Relaxed structures: P21/c Ba3As14(010) on Ia-3 In2O3(110)

2 cells of Ba3As14(010) on 2 of In2O3(110), with [101] along [001]; the film is strained by +4.4% and +0.8% in the plane and −1.4% along its normal. The learned potential PET-MAD placed the film on the substrate, for up to three pairs of terminations. DFT then relaxed up to 6 Å on each side of the interface, with the rest of the substrate held and the rest of the film rigid, and the same atoms of each slab alone.

The interface (112 As, 24 Ba, 96 In and 144 O atoms), relaxed in r2SCAN+rVV10:
376
Lattice="5.8603 8.2877 0 -11.7205 8.2877 0 0 0 64" pbc="T T F"
O 0.902 1.306 7.524
O -8.47 7.02 7.516
O 0.32 7.02 7.516
O -2.028 9.594 7.524
O -6.302 9.345 7.625
O 2.488 9.345 7.625
In -3.992 3.086 7.741
O -5.127 4.838 7.695
In -6.922 11.373 7.741
O -8.057 13.126 7.695
In -1.245 1.299 7.825
O -1.945 3.384 7.771
In -7.1 5.518 7.79
In 1.691 5.518 7.79
O -3.79 7.516 7.814
O 5 7.516 7.814
In -4.175 9.586 7.825
O -4.875 11.672 7.771
In -10.474 7.495 7.963
In -1.684 7.495 7.963
O 0.865 4.147 9.105
In -7.508 8.443 9.141
In 1.282 8.443 9.141
O -2.065 12.435 9.105
O -8.117 10.607 9.261
O 0.674 10.607 9.261
In 1.469 2.082 9.439
O -2.239 5.867 9.393
In -4.367 6.233 9.381
In -1.461 10.369 9.439
O -5.169 14.155 9.393
In -7.297 14.521 9.381
O -6.5 6.598 9.537
O 2.29 6.598 9.537
In -1.246 4.022 9.689
In -4.176 12.309 9.689
O -0.659 1.901 9.822
O -9.587 8.3 9.792
O -0.797 8.3 9.792
O -3.589 10.189 9.822
In -7.112 5.042 11.026
In 1.678 5.042 11.026
O -4.901 4.952 11.101
O -3.775 7.529 11.085
O 5.016 7.529 11.085
O -6.718 9.045 11.081
O 2.072 9.045 11.081
O -7.832 13.239 11.101
In -1.663 6.976 11.251
In -7.524 11.123 11.288
In 1.266 11.123 11.288
In -4.593 15.264 11.251
O 1.969 2.919 11.415
O -2.512 3.258 11.353
O -0.416 5.165 11.402
O -0.962 11.207 11.415
O -5.442 11.546 11.353
O -3.346 13.452 11.402
In -4.609 9.459 11.512
In 4.182 9.459 11.512
O -9.481 8.175 12.715
O -0.69 8.175 12.715
O -6.818 6.181 12.779
O 1.973 6.181 12.779
In -4.592 6.355 12.798
In 4.199 6.355 12.798
O -0.429 2.224 12.975
In -1.465 4.144 13.039
In -7.325 8.288 13.039
In 1.465 8.288 13.039
O -3.359 10.512 12.975
In -4.395 12.431 13.039
O -2.501 6.064 13.102
O -5.431 14.351 13.102
In -10.059 10.221 13.279
In -1.269 10.221 13.279
O -7.833 10.394 13.298
O 0.957 10.394 13.298
O -5.17 8.401 13.362
O 3.62 8.401 13.362
In -10.059 7.113 14.592
In -1.269 7.113 14.592
O -2.501 3.129 14.669
O -0.429 5.049 14.733
O -4.903 5.387 14.673
O -5.431 11.416 14.669
O -3.36 13.336 14.733
O -7.833 13.675 14.673
In -1.269 1.314 14.833
In -7.129 5.458 14.833
In 1.662 5.458 14.833
In -4.199 9.601 14.833
O 1.973 3.35 14.933
O -0.957 11.638 14.933
O -7.937 7.533 14.993
O 0.853 7.533 14.993
O -10.867 9.045 14.996
O -2.077 9.045 14.996
In -4.592 3.247 15.073
In -7.522 11.534 15.073
O -5.007 8.286 16.304
O 3.783 8.286 16.304
In -1.662 4.283 16.387
O -2.24 6.439 16.368
In -4.592 12.57 16.387
O -5.17 14.727 16.368
In 1.465 2.072 16.627
In -4.395 6.216 16.627
In 4.395 6.216 16.627
O -8.1 10.023 16.563
O 0.69 10.023 16.563
In -1.465 10.36 16.627
O -0.69 2.408 16.691
O -3.62 10.696 16.691
O -6.551 5.992 16.887
O 2.24 5.992 16.887
In -7.129 8.149 16.868
In 1.662 8.149 16.868
O -3.783 4.146 16.951
O -6.714 12.434 16.951
In -1.269 0.897 18.181
In -4.199 9.185 18.181
O 2.077 3.387 18.258
O -0.853 4.899 18.262
O -10.763 9.082 18.322
O -1.973 9.082 18.322
O -0.853 11.675 18.258
O -3.783 13.186 18.262
In -1.662 6.974 18.422
In -7.522 11.118 18.422
In 1.269 11.118 18.422
In -4.592 15.261 18.422
O -8.361 7.383 18.521
O 0.429 7.383 18.521
O -3.887 7.044 18.581
O 4.903 7.044 18.581
O -6.29 9.303 18.585
O 2.501 9.303 18.585
In -7.522 5.319 18.662
In 1.269 5.319 18.662
O -3.62 4.031 19.892
O -6.551 12.319 19.892
O -0.957 2.037 19.956
In 1.269 2.211 19.975
O -3.887 10.325 19.956
In -1.662 10.498 19.975
In -1.465 4.144 20.216
O -6.29 6.368 20.152
O 2.501 6.368 20.152
In -7.325 8.288 20.216
In 1.465 8.288 20.216
In -4.395 12.431 20.216
O -8.361 10.208 20.28
O 0.429 10.208 20.28
O 0.69 4.257 20.539
In -4.199 6.077 20.456
O -1.973 6.25 20.475
O -2.24 12.545 20.539
In -7.129 14.364 20.456
O -4.903 14.538 20.475
In -4.199 2.969 21.77
O -8.361 7.272 21.847
O 0.429 7.272 21.847
In -7.129 11.257 21.77
O -6.29 9.192 21.91
O 2.501 9.192 21.91
O -10.763 9.531 21.85
O -1.973 9.531 21.85
In -1.269 1.314 22.01
In -7.129 5.458 22.01
In 1.662 5.458 22.01
In -4.199 9.601 22.01
O -3.887 7.494 22.11
O 4.903 7.494 22.11
O -2.077 3.389 22.17
O -5.007 4.901 22.174
O -5.007 11.677 22.17
O -7.937 13.189 22.174
In -10.452 7.391 22.251
In -1.662 7.391 22.251
O -2.119 12.427 23.441
O 0.833 4.178 23.521
O 0.686 10.548 23.533
In -7.525 8.436 23.559
In 1.285 8.415 23.553
O -8.061 10.57 23.569
O -2.214 5.906 23.788
In -4.368 6.225 23.758
In 4.378 6.216 23.767
O -6.524 6.583 23.839
In -1.485 10.347 23.763
In -10.236 10.372 23.768
O -5.199 14.151 23.776
O 2.232 6.548 23.869
In -1.264 4.017 24.034
In -4.227 12.272 24.048
O -0.67 1.872 24.065
O -9.66 8.283 24.14
O -3.653 10.138 24.126
O -0.84 8.294 24.204
In -7.126 5.047 25.239
O -4.89 4.888 25.358
In 1.644 5.061 25.383
O 4.939 7.559 25.433
O 2.168 9.024 25.444
O -7.841 13.171 25.418
O -3.779 7.523 25.484
O -6.69 9.027 25.496
In 1.305 11.097 25.53
In -7.49 11.092 25.645
O -0.998 11.237 25.647
In -4.68 15.264 25.63
O 2.022 2.92 25.703
O -2.472 3.233 25.712
In -1.666 6.991 25.68
O -3.347 13.486 25.713
In -1.582 1.217 25.878
O -0.462 5.205 25.897
O -5.356 11.453 25.943
In -4.538 9.439 25.985
O -6.789 6.083 27.034
In -4.729 6.275 26.984
In 4.147 6.314 27.013
O 2.045 6.273 27.113
O -9.557 8.142 27.06
O -0.333 2.243 27.315
In -7.464 8.063 27.268
O -0.854 8.211 27.312
In 1.367 8.276 27.293
In -1.516 4.097 27.39
In -10.045 10.109 27.427
In -4.218 12.593 27.358
O -5.619 14.165 27.373
In -1.165 10.371 27.484
O 0.929 10.395 27.526
O -2.768 5.915 27.594
O -3.262 10.275 27.634
O -7.913 10.355 27.765
O -5.208 8.297 27.904
O 3.674 8.345 27.915
Ba -2.707 7.906 29.123
Ba -5.99 10.263 29.379
As 3.985 8.071 29.687
As -3.723 12.55 29.915
As -1.867 3.635 29.986
As -7.776 7.587 29.987
As -1.39 12.016 29.985
As -6.08 5.93 30.165
As 1.68 8.633 30.291
As 1.744 11.07 30.263
As -0.602 1.667 30.636
As -3.893 14.758 30.796
As -6.766 4.814 32.239
As 2.198 5.188 32.387
As -3.756 9.314 32.422
As 1.96 9.794 32.46
Ba -3.168 4.961 32.748
Ba -9.188 9.273 32.688
As -1.524 1.494 32.881
As -2.965 14.051 32.933
As -1.902 8.017 33.21
As -7.697 12.162 33.246
As 0.16 4.322 33.509
As -5.781 8.446 33.558
As 1.325 6.42 34.369
As -4.61 10.549 34.41
Ba -6.605 15.086 34.628
Ba -0.66 10.847 34.673
As 0.808 2.539 35.02
As -5.052 6.683 35.02
As -3.305 3.496 35.509
As -2.779 7.477 35.466
As -9.165 7.64 35.509
As -8.639 11.621 35.466
As 2.558 5.566 36.259
As 3.086 9.552 36.303
As -3.303 9.71 36.259
As -2.774 13.696 36.303
As 0.814 8.754 36.754
As -5.046 12.898 36.754
Ba -0.666 4.81 37.134
Ba -6.527 8.954 37.134
As -4.635 4.319 37.34
As -10.495 8.463 37.34
As 0.073 10.524 38.205
As -5.788 14.668 38.205
As -1.887 1.901 38.49
As -7.747 6.045 38.49
As -2.78 7.031 39.173
As -8.64 11.175 39.173
As -3.777 3.119 39.346
Ba 2.574 7.163 39.255
As -9.637 7.262 39.346
Ba -3.286 11.307 39.255
As 1.187 4.122 40.011
As -4.673 8.266 40.011
As -0.769 7.92 40.318
As -6.629 12.064 40.318
As -1.938 5.853 41.195
As -7.798 9.997 41.195
Ba -0.029 1.226 41.382
Ba -5.889 5.37 41.382
As -1.512 9.707 41.751
As -7.372 13.851 41.751
As 2.073 4.774 42.192
As 2.607 8.752 42.243
As -3.788 8.917 42.192
As -3.253 12.896 42.243
As -3.265 6.697 43.018
As -9.125 10.841 43.018
As -3.786 2.691 43.056
As -9.647 6.834 43.056
As -1.517 3.493 43.503
As -7.377 7.637 43.503
Ba -0.033 7.44 43.869
Ba -5.893 11.584 43.869
As 3.934 7.926 44.075
As -1.927 12.07 44.075
As -0.767 1.712 44.941
As -6.627 5.856 44.941
As 1.185 10.332 45.237
As -4.675 14.476 45.237
As 2.088 5.183 45.908
As -3.772 9.327 45.908
Ba -3.289 5.085 46
Ba -9.15 9.229 46
As 3.082 9.113 46.088
As -2.778 13.257 46.088
As -1.881 8.109 46.767
As -7.742 12.253 46.767
As 0.08 4.303 47.043
As -5.78 8.447 47.043
As 1.23 6.391 47.91
As -4.63 10.535 47.91
Ba -0.662 11.011 48.113
Ba -6.522 15.155 48.113
As 0.808 2.539 48.506
As -5.052 6.683 48.506
As -3.305 3.496 48.995
As -2.779 7.477 48.951
As -9.165 7.64 48.995
As -8.639 11.621 48.951
As 2.558 5.566 49.745
As -3.303 9.71 49.745
As 3.086 9.552 49.788
As -2.774 13.696 49.788
As 0.814 8.754 50.239
As -5.046 12.898 50.239
Ba -0.666 4.81 50.62
Ba -6.527 8.954 50.62
As -4.623 4.311 50.842
As -10.483 8.455 50.842
As 0.071 10.514 51.688
As -5.789 14.658 51.688
As -1.852 1.835 51.975
As -7.712 5.979 51.975
As -2.54 7.104 52.692
Ba 2.518 7.174 52.669
As -8.4 11.248 52.692
Ba -3.342 11.318 52.669
As -3.724 3.035 52.809
As -9.584 7.179 52.809
As 1.374 4.202 53.335
As -4.486 8.346 53.335
As -0.685 8.101 54.028
As -6.546 12.245 54.028
Ba 0.586 1.303 54.353
Ba -5.274 5.447 54.353
As -1.784 6.061 54.898
As -7.644 10.205 54.898
As -1.626 9.94 55.198
As -7.487 14.084 55.198
As 2.028 4.861 55.615
As -3.832 9.005 55.615
As -3.315 6.811 56.531
As -9.175 10.955 56.531

The strained slab of P21/c Ba3As14(010) alone (112 As and 24 Ba atoms), relaxed in r2SCAN+rVV10:
136
Lattice="5.8603 8.2877 0 -11.7205 8.2877 0 0 0 40.96" pbc="T T F"
As 2.55 8.908 6.551
As -3.311 13.052 6.55
As -3.863 2.786 7.469
As -9.723 6.93 7.47
As -1.652 3.693 7.849
As -7.512 7.837 7.849
As 4.058 8.13 8.204
As -1.803 12.273 8.203
Ba 0.589 7.535 8.706
Ba -5.271 11.679 8.707
As -0.729 1.887 9.075
As -6.589 6.029 9.074
As 1.324 10.427 9.767
As -4.535 14.57 9.768
As 2.119 5.099 10.294
As -3.742 9.242 10.296
Ba -3.35 5.098 10.377
Ba -9.211 9.243 10.377
As 3.278 9.189 10.425
As -2.58 13.331 10.425
As -1.861 8.064 11.144
As -7.722 12.209 11.144
As 0.075 4.27 11.393
As -5.785 8.414 11.394
As 1.22 6.366 12.267
As -4.642 10.51 12.268
Ba -0.713 11.085 12.467
Ba -6.573 15.228 12.467
As 0.79 2.529 12.865
As -5.07 6.673 12.865
As -2.797 7.467 13.311
As -8.657 11.611 13.311
As -3.323 3.486 13.354
As -9.183 7.63 13.354
As 2.54 5.556 14.104
As 3.068 9.542 14.148
As -3.321 9.699 14.104
As -2.792 13.686 14.148
As 0.796 8.744 14.599
As -5.064 12.888 14.599
Ba -0.684 4.8 14.979
Ba -6.545 8.944 14.979
As -4.653 4.309 15.185
As -10.513 8.453 15.185
As 0.055 10.514 16.05
As -5.806 14.658 16.05
As -1.905 1.89 16.335
As -7.765 6.034 16.335
As -2.798 7.021 17.018
As -8.658 11.164 17.018
Ba 2.556 7.153 17.099
Ba -3.304 11.297 17.099
As -3.795 3.108 17.191
As -9.655 7.252 17.191
As 1.169 4.112 17.856
As -4.691 8.256 17.856
As -0.787 7.91 18.163
As -6.647 12.054 18.163
As -1.956 5.843 19.04
As -7.816 9.987 19.04
Ba -0.047 1.216 19.227
Ba -5.907 5.36 19.227
As -1.53 9.697 19.596
As -7.39 13.841 19.596
As 2.055 4.763 20.037
As -3.806 8.907 20.037
As 2.589 8.742 20.088
As -3.271 12.886 20.088
As -3.283 6.687 20.863
As -9.143 10.831 20.863
As 2.056 10.968 20.901
As -3.804 15.112 20.901
As -1.535 3.482 21.348
As -7.395 7.626 21.348
Ba -0.051 7.43 21.715
Ba -5.911 11.574 21.715
As 3.916 7.916 21.921
As -1.945 12.059 21.921
As -0.785 1.702 22.787
As -6.645 5.846 22.787
As 1.167 10.322 23.082
As -4.693 14.466 23.082
Ba -3.307 5.075 23.845
As 2.07 5.173 23.753
Ba -9.168 9.219 23.845
As -3.79 9.317 23.753
As 3.064 9.103 23.933
As -2.796 13.247 23.933
As -1.899 8.099 24.612
As -7.759 12.243 24.612
As 0.062 4.293 24.888
As -5.798 8.437 24.888
As 1.212 6.381 25.755
As -4.648 10.525 25.755
Ba -0.68 11.001 25.958
Ba -6.54 15.145 25.958
As 0.79 2.529 26.351
As -5.07 6.673 26.351
As -3.323 3.486 26.84
As -2.797 7.467 26.796
As -9.183 7.63 26.84
As -8.657 11.611 26.796
As 2.54 5.556 27.59
As 3.068 9.542 27.634
As -3.321 9.699 27.59
As -2.792 13.686 27.634
As 0.796 8.744 28.084
As -5.064 12.888 28.084
Ba -0.684 4.8 28.465
Ba -6.545 8.944 28.465
As -4.641 4.301 28.687
As -10.501 8.445 28.687
As 0.053 10.504 29.533
As -5.808 14.648 29.533
As -1.87 1.825 29.82
As -7.73 5.969 29.82
As -2.558 7.094 30.537
Ba 2.5 7.164 30.514
As -8.418 11.238 30.537
Ba -3.36 11.307 30.514
As -3.742 3.025 30.654
As -9.602 7.169 30.654
As 1.356 4.192 31.18
As -4.504 8.336 31.18
As -0.704 8.091 31.873
As -6.564 12.234 31.873
Ba 0.568 1.293 32.198
Ba -5.292 5.437 32.198
As -1.802 6.051 32.743
As -7.662 10.195 32.743
As -1.644 9.93 33.043
As -7.505 14.074 33.043
As 2.01 4.851 33.46
As -3.85 8.995 33.46
As -3.333 6.801 34.376
As -9.193 10.944 34.376
